Relaxed structures: amorphous Ti66Hf14Ta14Zr6 oxide

A learned potential made each cell by melting and quenching, and DFT then relaxed it at 0 K.

A cell of the glass, with its volume free (Hf5O66Ta4Ti21Zr2), relaxed in r2SCAN+rVV10:
98
Lattice="10.534 0 0 0 10.534 0 0 0 10.534" pbc="T T T"
O 6.755 8.752 0.002
Ti 0.774 6.093 0.347
Ti 3.208 7.994 0.33
O 3.706 1.842 0.386
Hf 2.447 3.512 0.513
Ta 5.557 1.99 0.754
O 3.095 9.749 0.777
Ti 1.977 0.668 0.895
O 7.438 0.999 0.921
O 1.446 7.744 0.998
O 9.491 2.731 1.112
O 9.748 6.819 1.148
Ti 7.905 7.154 1.116
O 0.463 10.308 1.204
O 8.702 9.167 1.519
O 4.128 4.07 1.61
O 1.802 5.126 1.72
O 4.114 7.105 1.686
O 7.538 5.576 1.915
Ti 0.081 8.639 1.927
O 5.162 0.685 2.151
O 1.96 2.147 2.159
Ti 8.328 1.969 2.336
O 6.632 2.873 2.361
Ti 3.503 5.395 2.614
O 6.846 8.04 2.681
O 8.81 0.521 3.302
Ti 7.006 4.534 3.287
O 1.274 8.985 3.277
O 9.532 8.043 3.449
O 5.325 5.595 3.495
Ti 5.256 7.549 3.515
O 8.681 3.412 3.613
O 4.344 9.15 3.562
Ti 8.083 9.348 3.551
Ti 4.886 0.472 3.847
O 4.578 2.312 4.208
Hf 2.444 2.418 4.162
O 2.77 4.494 4.152
O 3.257 7.074 4.236
O 2.933 0.426 4.269
Ti 2.603 9.061 4.38
O 6.53 10.238 4.382
O 7.749 5.86 4.533
O 0.632 2.457 4.94
O 0.83 6.384 4.974
O 6.396 3.885 5.121
Zr 9.373 6.873 5.138
Ti 9.514 3.06 5.231
O 5.831 7.509 5.277
O 8.249 8.707 5.358
Ti 2.447 5.938 5.473
Ti 6.179 5.69 5.797
Ti 5.001 2.977 5.977
O 8.663 1.742 6.105
O 9.601 4.69 6.052
O 1.922 9.114 6.073
O 3.121 2.624 6.225
O 4.448 5.035 6.333
Hf 6.565 9.483 6.322
O 5.694 1.245 6.432
O 4.598 9.403 6.608
O 2.925 7.043 7.084
O 9.84 7.103 7.1
O 1.731 4.769 7.23
O 7.24 5.427 7.233
O 10.242 9.98 7.268
Ti 9.283 0.852 7.607
Ta 3.032 9.13 7.613
O 6.735 8.039 7.747
O 7.557 0.034 7.818
O 5.732 3.337 7.82
Hf 10.401 5.221 7.837
Zr 2.12 2.313 7.937
O 0.035 2.53 7.888
O 2.795 0.465 8.027
Ti 6.43 1.62 8.13
Hf 3.453 5.512 8.314
Ti 10.475 8.418 8.372
O 7.959 2.593 8.732
Ta 6.993 4.558 8.978
O 5.332 5.77 8.965
O 1.625 8.802 8.967
O 3.182 3.597 9.083
O 8.998 4.561 9.223
O 0.283 6.657 9.207
Ti 6.04 7.585 9.237
O 4.233 8.261 9.2
O 9.398 0.838 9.59
O 5.705 0.981 9.618
O 9.238 8.793 9.588
Ta 9.8 2.754 9.816
O 0.693 4.26 10.04
O 2.678 6.181 10.038
O 7.385 6.35 10.023
O 1.277 1.883 10.099
O 6.226 3.612 10.442
Ti 8.147 9.995 10.481

A cell of the glass, with its volume free (Hf5O68Ta4Ti22Zr2), relaxed in r2SCAN+rVV10:
101
Lattice="10.7126 0 0 0 10.7126 0 0 0 10.7126" pbc="T T T"
Ti 5.192 4.916 0.039
Ti 5.964 8.233 0.121
O 7.596 7.246 0.211
O 1.363 9.156 0.21
O 0.073 5.541 0.39
O 6.886 9.955 0.41
Ta 3.125 10.329 0.398
O 4.338 1.024 0.491
O 0.44 2.779 0.516
O 6.128 3.179 0.461
O 8.556 3.817 0.745
O 10.114 0.181 0.843
Zr 6.236 1.057 1.114
Ti 1.852 6.038 1.096
O 4.364 8.988 1.091
O 3.658 5.239 1.351
O 6.258 5.447 1.599
Ti 10.314 3.838 1.671
Hf 0.27 9.459 1.87
O 2.037 0.07 1.967
Ta 8.014 7.056 2.025
O 9.475 8.157 1.966
O 1.523 7.537 2.142
Ti 7.302 3.832 2.261
O 6.447 8.082 2.302
O 7.461 1.956 2.426
O 1.148 4.677 2.413
O 5.659 -0.001 2.787
O 8.614 5.364 2.774
O 5.458 3.477 2.889
O 9.712 2.867 3.033
Ti 4.716 5.333 3.024
O 4.06 7.183 3.366
Ta 5.154 9.072 3.388
O 1.492 2.338 3.787
Ti 2.351 7.765 3.849
O 3.383 9.497 3.867
O 0.737 9.559 3.942
Hf 2.208 0.536 3.998
Ti 1.756 4.077 4.099
O 6.123 5.839 4.061
O 8.352 10.482 4.107
O 3.621 4.264 4.185
Hf 8.463 1.791 4.332
O 7.561 3.728 4.277
O 8.334 7.378 4.332
O 3.959 1.407 4.376
O 1.78 6.108 4.404
Ti 5.045 2.731 4.57
Ta 7.816 5.52 4.929
O 6.052 9.023 5.074
Ti 8.076 9.054 5.158
O 6.534 1.686 5.323
O 0.905 4.218 5.739
O 2.095 8.131 5.671
O 9.624 2.073 5.891
O 1.755 0.233 5.963
Ti 0.711 9.337 6.007
O 9.576 9.588 6.218
O 8.978 4.77 6.321
O 4.808 3.217 6.37
Hf 1.446 6.162 6.434
O 6.678 5.671 6.466
O 10.575 7.444 6.594
O 7.587 8.382 6.915
O 4.229 10.046 6.944
O 3.194 5.164 7.135
Ti 6.041 1.802 7.156
Ti 5.608 8.94 7.178
Zr 10.484 3.171 7.272
O 4.869 7.337 7.534
O 6.716 0.138 7.63
O 1.985 2.476 7.57
Ti 3.53 3.393 7.786
Ti 7.676 5.054 7.807
Ti 9.287 8.244 7.769
Hf 2.719 0.351 7.859
O 7.156 2.99 7.903
O 2.329 7.296 7.929
O 1.078 9.629 7.909
O 0.603 5.111 8.126
O 4.389 1.689 8.222
O 8.608 6.534 8.413
Ti 3.75 6.342 8.577
O 10.274 1.727 8.722
O 9.154 4.109 8.923
O 9.008 9.634 8.981
O 6.098 8.932 9.11
O 10.594 7.592 9.242
Ti 1.583 8.376 9.256
O 3.266 9.522 9.324
Ti 7.44 10.345 9.3
O 3.982 4.409 9.363
Ti 10.186 5.751 9.355
O 6.686 4.861 9.459
O 2 0.854 9.843
Ti 7.633 3.241 9.914
O 7.511 1.386 10.058
O 5.004 6.709 10.149
O 2.4 6.73 10.23
Ti 0.249 1.249 10.298

A cell of the glass, with its volume free (Hf4O69Ta6Ti21Zr2), relaxed in r2SCAN+rVV10:
102
Lattice="10.5313 0 0 0 10.5313 0 0 0 10.5313" pbc="T T T"
O 1.2 0.822 0.184
Ti 7.271 8.689 0.338
O 10.339 3.201 0.419
Ti 0.227 5.178 0.355
O 1.775 8.491 0.634
O 4.264 5.425 0.678
Ti 6.366 1.277 0.852
O 5.388 2.866 0.922
O 9.02 5.195 0.913
O 8.049 1.979 1.112
Ti 4.78 7.327 1.16
O 2.467 3.291 1.341
O 8.728 8.057 1.311
Ti 2.778 9.943 1.399
O 6.602 10.056 1.584
O 1.401 5.659 1.696
O 6.417 7.201 1.744
Ti 0.054 8.694 1.666
O 4.202 8.957 2.007
Ti 3.118 5.082 2.227
O 6.941 4.754 2.309
Hf 8.289 6.311 2.395
O 9.605 10.179 2.432
O 3.601 0.901 2.554
O 1.376 9.651 2.749
O 0.884 1.759 2.833
O 10.334 7.201 2.795
Ti 8.223 0.772 2.872
O 6.329 1.557 2.905
Ti 5.978 3.443 2.867
O 3.852 6.612 2.878
Ta 2.557 2.397 3.221
O 4.191 3.756 3.175
O 9.505 4.84 3.607
Zr 5.289 10.266 3.613
O 1.905 4.362 3.744
Ti 0.59 5.723 3.788
O 9.131 1.522 4.117
O 7.343 10.076 4.07
Hf 0.324 0.348 4.206
O 7.808 6.609 4.401
O 1.875 7.307 4.57
O 5.614 8.315 4.561
O 3.583 9.593 4.62
O 6.703 3.601 4.651
Ti 3.791 7.502 4.72
O 2.361 1.575 4.916
O 9.671 8.915 4.925
Hf 7.575 8.459 5.183
O 5.222 1.104 5.266
Hf 8.301 4.818 5.393
O 4.114 5.979 5.586
O 0.023 6.062 5.562
Ti 0.503 8.041 5.743
O 1.371 9.698 5.787
O 0.205 1.521 6.027
Ta 5.813 2.63 6.212
O 4.024 3.464 6.177
Ti 3.183 9.922 6.345
O 7.597 1.725 6.502
Ti 1.774 2.252 6.623
O 9.527 3.744 6.613
O 3.573 8.155 6.687
O 1.62 4.08 6.781
O 6.819 4.432 6.944
Ti 3.318 5.011 6.915
O 8.575 6.199 6.948
O 7.626 8.945 7.066
Ti 9.165 1.904 7.219
O 3.115 1.096 7.309
Zr 0.057 5.355 7.626
O 10.472 7.907 7.58
O 1.887 6.411 7.696
O 5.866 6.862 7.828
O 4.783 9.891 7.82
O 9.66 0.081 7.875
O 5.446 2.415 8.072
O 0.949 1.961 8.435
Ta 7.35 5.702 8.351
Ti 4.706 8.082 8.379
Ti 8.793 8.862 8.433
O 1.915 9.615 8.366
O 4.207 4.897 8.505
Ta 4.416 0.941 8.88
O 8.66 2.322 8.982
O 9.086 4.822 9.011
Ti 0.555 0.107 9.052
Ta 1.503 7.838 9.096
O 7.951 7.368 9.338
O 1.266 4.407 9.432
O 3.348 7.48 9.464
O 3.455 2.599 9.591
O 6.109 0.798 9.717
O 6.684 4.469 9.78
O 0.218 6.639 9.829
O 8.028 9.849 9.788
O 10.417 9.111 9.876
Ti 4.846 4.06 9.97
O 5.533 8.239 10.166
Ta 1.6 2.657 10.251
O 3.663 0.057 10.403
Ti 8.561 3.403 10.354

A cell of the glass, with its volume free (Hf4O66Ta4Ti22Zr2), relaxed in r2SCAN+rVV10:
98
Lattice="10.3807 0 0 0 10.3807 0 0 0 10.3807" pbc="T T T"
O 3.497 8.205 0.111
O 0.764 8.645 0.206
O 2.623 0.496 0.276
O 5.762 1.382 0.402
O 6.307 9.379 0.572
O 0.049 1.07 0.72
O 0.94 6.026 0.931
Ti 10.056 7.292 0.932
O 8.372 6.526 0.979
O 5.585 6.853 1.047
O 5.999 3.978 1.063
O 3.298 2.916 1.394
Ti 2.037 4.72 1.388
O 8.873 9.141 1.533
Ta 1.889 1.546 1.714
O 0.909 3.221 1.94
Ti 7.272 5.441 1.92
Ti 5.934 0.161 1.965
O 3.482 5.661 2.032
Ta 4.014 7.557 1.966
Ti 9.382 0.395 2.161
O 7.634 1.08 2.315
Ti 4.736 3.404 2.424
O 8.458 4.099 2.402
O 4.234 9.602 2.422
O 1.078 0.093 2.725
O 10.163 7.441 2.875
O 2.358 7.947 2.971
O 5.557 1.939 3.083
Ti 8.57 8.338 3.247
O 1.05 5.201 3.341
O 6.684 9.232 3.267
O 9.567 2.068 3.366
O 6.024 4.61 3.381
O 2.892 1.436 3.461
Ti 10.217 3.886 3.526
O 7.72 6.532 3.459
Hf 7.428 2.73 3.709
O 4.903 7.279 3.655
Hf 2.713 9.782 3.942
O 9.359 9.98 3.889
O 3.687 3.828 3.988
Ti 1.338 6.848 4.305
O 8.748 4.274 4.841
Zr 4.689 5.486 4.822
Ti 5.993 8.45 4.811
O 0.789 3.027 5.01
O 2.825 6.221 5.066
O 8.069 8.252 5.118
Hf 10.047 1.144 5.159
O 1.576 8.601 5.268
O 4.319 9.356 5.268
O 8.147 1.739 5.398
Zr 2.823 2.603 5.358
Hf 8.178 6.202 5.528
O 1.747 0.659 5.627
O 6.413 3.326 5.559
O 10.353 6.501 5.603
O 6.108 6.747 5.703
O 4.402 1.489 6.09
O 6.497 9.565 6.378
O 9.85 9.867 6.447
O 4.186 4.217 6.496
Ti 8.259 3.352 6.62
Ti 1.331 9.577 6.815
Ti 5.487 2.75 7.044
Ti 8.264 9.064 6.971
O 7.385 5.096 7.086
Ti 4.773 10.138 7.051
O 9.834 2.114 7.183
O 8.727 7.31 7.299
O 9.625 4.664 7.434
O 2.356 2.858 7.456
O 1.692 5.275 7.627
Ti 0.328 6.537 7.57
Ti 0.664 3.452 7.806
O 3.038 9.777 7.792
O 7.196 2.719 7.905
O 1.295 8.032 7.98
O 5.523 1.071 8.16
Ta 3.462 4.715 8.379
O 0.758 0.138 8.631
O 4.269 6.364 8.602
O 5.387 9.111 8.627
O 8.158 9.88 8.596
Ti 8.211 5.727 8.741
O 5.027 3.573 8.822
O 6.898 6.921 9.098
Ti 9.787 1.307 9.337
O 9.896 6.454 9.257
Ti 6.578 0.108 9.5
O 0.244 2.927 9.453
Ti 5.351 7.535 9.624
Ta 2.132 9.376 9.618
O 7.845 4.33 9.824
O 8.005 1.567 9.89
Ti 6.573 3.008 9.921
O 2.594 4.491 9.984

A cell of the glass, with its volume free (Hf5O66Ta4Ti21Zr2), relaxed in r2SCAN+rVV10:
98
Lattice="10.4878 0 0 0 10.4878 0 0 0 10.4878" pbc="T T T"
O 7.124 7.92 0.096
O 2.541 4.159 0.322
Hf 3.261 6.245 0.364
Zr 2.431 10.164 0.369
Ti 5.444 9.011 0.49
O 8.774 5.401 0.654
O 4.884 4.874 0.782
Hf 6.625 5.966 0.813
O 2.346 8.106 0.842
O 9.013 9.978 0.79
O 2.579 1.734 0.915
Hf 4.262 2.972 0.948
Ta 8.907 3.37 1.013
O 6.047 1.905 1.081
O 4.966 7.325 1.112
O 10.389 1.888 1.196
Ti 1.329 3.092 1.343
O 4.174 10.176 1.473
O 7.259 4.123 1.924
O 1.003 9.934 1.887
O 10.478 7.402 2.061
O 6.284 9.378 2.219
O 10.487 4.39 2.289
O 2.61 6.057 2.313
Ti 9.368 6.066 2.295
Ta 9.795 0.351 2.356
O 8.376 1.931 2.399
O 7.63 6.876 2.527
Ti 1.616 8.003 2.63
Ti 6.628 2.572 3.016
O 4.678 2.97 2.97
O 1.931 3.191 3.079
O 8.741 9.642 3.396
Hf 4.662 9.991 3.441
O 3.476 8.309 3.487
Ti 7.381 8.508 3.452
O 3.155 0.821 3.842
O 0.183 1.047 3.933
O 5.661 5.815 3.942
Ti 1.025 4.743 3.981
Zr 3.783 6.284 3.979
O 6.165 1.061 4.09
O 9.272 5.516 4.064
O 1.41 6.597 4.293
O 1.095 9.039 4.278
Ti 3.378 2.728 4.46
O 7.029 3.45 4.563
O 2.903 4.519 4.742
O 5.895 8.926 4.653
Ti 1.582 0.347 4.851
Hf 7.426 5.562 4.86
O 7.803 7.551 5.122
O 0.28 3.857 5.361
Ti 6.576 1.825 5.843
O 2.19 2.008 5.771
O 4.766 2.575 5.802
Ti 1.717 7.971 5.75
O 3.306 6.832 5.945
O 2.759 9.622 6.001
O 8.528 9.727 6.018
O 8.53 2.144 6.296
Ta 6.879 8.734 6.456
O 0.566 0.341 6.575
O 0.177 7.509 6.575
O 6.404 0.246 6.66
O 8.126 4.743 6.672
O 6.207 6.379 6.711
Ti 9.723 3.722 6.774
Ti 9.256 0.54 6.921
O 4.969 8.592 7.255
Ti 4.462 6.681 7.417
O 3.681 0.975 7.609
Ti 1.716 1.487 7.632
O 4.655 4.664 7.585
Ti 4.357 2.786 7.7
O 6.377 2.774 7.75
Ti 6.574 4.736 7.8
Ti 3.469 9.582 7.823
O 0.157 2.595 7.935
O 0.06 5.177 7.851
O 2.213 8.097 7.895
O 7.629 8.289 8.077
O 2.545 3.19 8.234
Ti 0.608 7.138 8.304
O 8.861 0.185 8.634
O 1.775 0.192 8.969
Ti 1.187 4.266 9.036
O 4.305 6.715 9.152
O 6.868 5.259 9.403
O 1.711 6.029 9.43
O 10.016 8.072 9.407
O 4.78 2.357 9.547
Ta 8.428 9.108 9.705
O 4.043 9.426 9.651
Ti 6.518 1.632 9.816
O 6.589 10.306 9.9
O 8.067 2.645 10.019
O 0.079 3.779 10.348

A cell of the glass, with its volume free (Hf5O66Ta4Ti21Zr2), relaxed in r2SCAN+rVV10:
98
Lattice="10.521 0 0 0 10.521 0 0 0 10.521" pbc="T T T"
O 7.441 9.395 0.243
O 5.326 4.019 0.388
Ti 9.67 3.965 0.386
Hf 9.539 9.527 0.411
O 3.022 9.243 0.541
O 7.824 3.778 0.563
O 4.964 7.713 0.714
Ti 1.848 6.068 0.806
O 0.123 5.472 1.028
Hf 3.457 3.357 1.077
Ti 6.761 7.415 1.099
O 2.55 1.51 1.79
O 6.68 5.793 1.849
O 10.459 8.521 1.848
O 5.177 10.18 1.777
Ti 6.425 3.876 1.942
O 8.911 0.333 1.966
O 10.039 3.032 2.03
O 2.49 7.225 2.048
Ti 4.09 8.81 2.086
Ti 6.895 0.217 2.221
O 6.736 1.975 2.159
O 2.113 4.522 2.194
O 7.426 8.439 2.555
O 4.612 3.426 2.662
Ti 9.844 1.456 3.138
O 2.68 9.68 3.174
Ta 0.506 4.339 3.262
Zr 1.119 8.232 3.329
O 9.096 4.786 3.42
Ti 2.38 1.008 3.628
O 1.052 2.402 3.699
O 0.519 6.268 3.747
O 4.87 8.072 3.712
O 6.432 4.235 3.912
O 6.526 10.394 4.017
O 0.481 10.517 4.02
O 4.111 1.333 4.259
O 8.71 1.843 4.365
Ti 7.228 8.52 4.388
Ti 4.94 3.09 4.468
Ti 7.868 5.076 4.623
O 7.707 6.846 4.912
O 2.537 7.018 4.948
O 8.644 9.369 5.088
O 0.926 4.413 5.197
O 3.603 3.865 5.296
O 0.419 8.163 5.367
O 6.232 2.196 5.515
Ta 4.121 7.778 5.461
Ti 10.256 9.905 5.647
Hf 5.409 0.27 5.706
Ti 0.897 6.297 5.726
O 2.128 1.653 5.937
O 3.565 9.656 5.872
O 8.456 3.923 5.957
O 5.278 6.314 5.98
O 5.962 8.731 6.036
Ti 8.042 1.969 6.266
O 9.618 0.968 6.515
Ti 2.238 3.441 6.521
O 7.054 0.414 7.036
O 9.969 6.133 7.034
O 2.054 5.591 7.12
Ti 2.508 0.238 7.179
O 4.382 1.189 7.241
O 0.853 9.993 7.231
O 0.505 3.299 7.458
Ti 9.511 4.246 7.505
Ta 6.067 7.176 7.539
O 3.878 7.522 7.587
O 7.35 5.773 7.698
O 7.811 8.264 7.857
O 8.622 2.615 7.993
O 3.454 3.716 7.973
O 6.127 3.404 8.249
O 1.91 1.414 8.544
Hf 10.373 1.357 8.461
Ti 3.258 5.576 8.506
Ti 4.843 2.258 8.622
Ti 8.948 6.956 8.604
O 5.626 8.713 8.837
O 3.219 9.867 8.777
O 5.122 5.97 8.923
Ta 7.069 10.086 8.875
O 8.899 0.067 9.098
O 9.151 4.988 9.223
O 6.036 0.966 9.455
Zr 6.81 4.763 9.538
Ti 3.847 8.326 9.541
O 9.936 7.957 9.626
O 2.489 7.005 9.701
O 10.462 2.759 9.963
O 7.522 6.76 10.064
O 3.775 2.014 10.16
O 2.738 4.739 10.264
O 0.492 0.225 10.353
Hf 2.435 0.499 10.376
